Relaxed point defects in Cd2TeSe (P-4m2)

Each is one defect in a periodic cell, named by the atoms that it adds and removes. Nearby atoms may have rearranged, and its site needn't be the most stable one. Unless it was free, the lattice is the bulk crystal's, which may come from another functional.

One interstitial Ga atom (Cd32GaSe16Te16), relaxed in r2SCAN with the lattice free:
65
Lattice="-9.0327 -9.0327 0 -9.0327 9.0327 0 27.098 0 -12.68" pbc="T T T"
Cd 13.495 -6.801 -11
Cd 9.028 -2.299 -10.962
Cd 13.541 -2.299 -10.962
Cd 18.06 -2.27 -10.962
Cd 18.107 2.232 -11
Cd 13.541 6.763 -10.962
Cd 8.837 2.232 -10.872
Cd 13.733 2.232 -10.872
Se 11.285 2.232 -9.562
Se 11.285 -6.801 -9.494
Se 6.768 -2.284 -9.509
Se 11.285 -2.291 -9.511
Se 15.801 -2.284 -9.509
Se 11.285 6.755 -9.511
Se 6.651 2.232 -9.439
Se 15.919 2.232 -9.439
Cd 11.285 -0.027 -8.066
Cd 11.285 4.491 -8.066
Cd 6.799 -4.513 -8.011
Cd 11.285 -4.541 -8.036
Cd 6.737 -0.056 -8.011
Cd 15.832 -0.056 -8.011
Cd 2.252 -0.027 -8.036
Cd 6.737 4.52 -8.011
Te 4.511 -4.562 -6.372
Te 9.026 -0.006 -6.372
Te 13.543 -0.006 -6.372
Te 9.026 4.47 -6.372
Te 0.014 -0.027 -6.313
Te 4.49 -0.027 -6.313
Te 0.014 4.491 -6.313
Te 4.49 4.491 -6.313
Cd -0.008 -6.801 -4.65
Cd -4.493 -2.253 -4.675
Cd -0.036 -2.315 -4.675
Cd 4.54 -2.315 -4.675
Cd -4.521 2.232 -4.65
Cd -0.036 6.78 -4.675
Cd -0.007 2.232 -4.62
Cd 4.511 2.232 -4.62
Se -2.258 -6.801 -3.175
Se 2.252 -2.402 -3.247
Se -2.264 -2.284 -3.177
Se -6.781 -2.167 -3.247
Se -6.781 2.232 -3.192
Se -2.271 2.232 -3.175
Se -2.264 6.748 -3.177
Se 2.252 2.232 -3.123
Cd -6.781 -4.353 -1.813
Cd 2.252 -0.216 -1.813
Cd -2.25 -4.544 -1.724
Cd -11.282 -0.025 -1.724
Cd -6.781 0.022 -1.686
Cd -2.279 -0.025 -1.724
Cd -6.781 4.442 -1.686
Cd -2.279 4.489 -1.724
Te -9.047 -4.535 -0.003
Te -13.548 -0.034 -0.003
Te -9.044 -0.032 -0.003
Te -4.517 -0.032 -0.003
Ga -15.813 2.232 -0.003
Te -13.548 4.498 -0.003
Te -9.044 4.496 -0.003
Te -4.517 4.496 -0.003
Te -9.047 8.999 -0.003
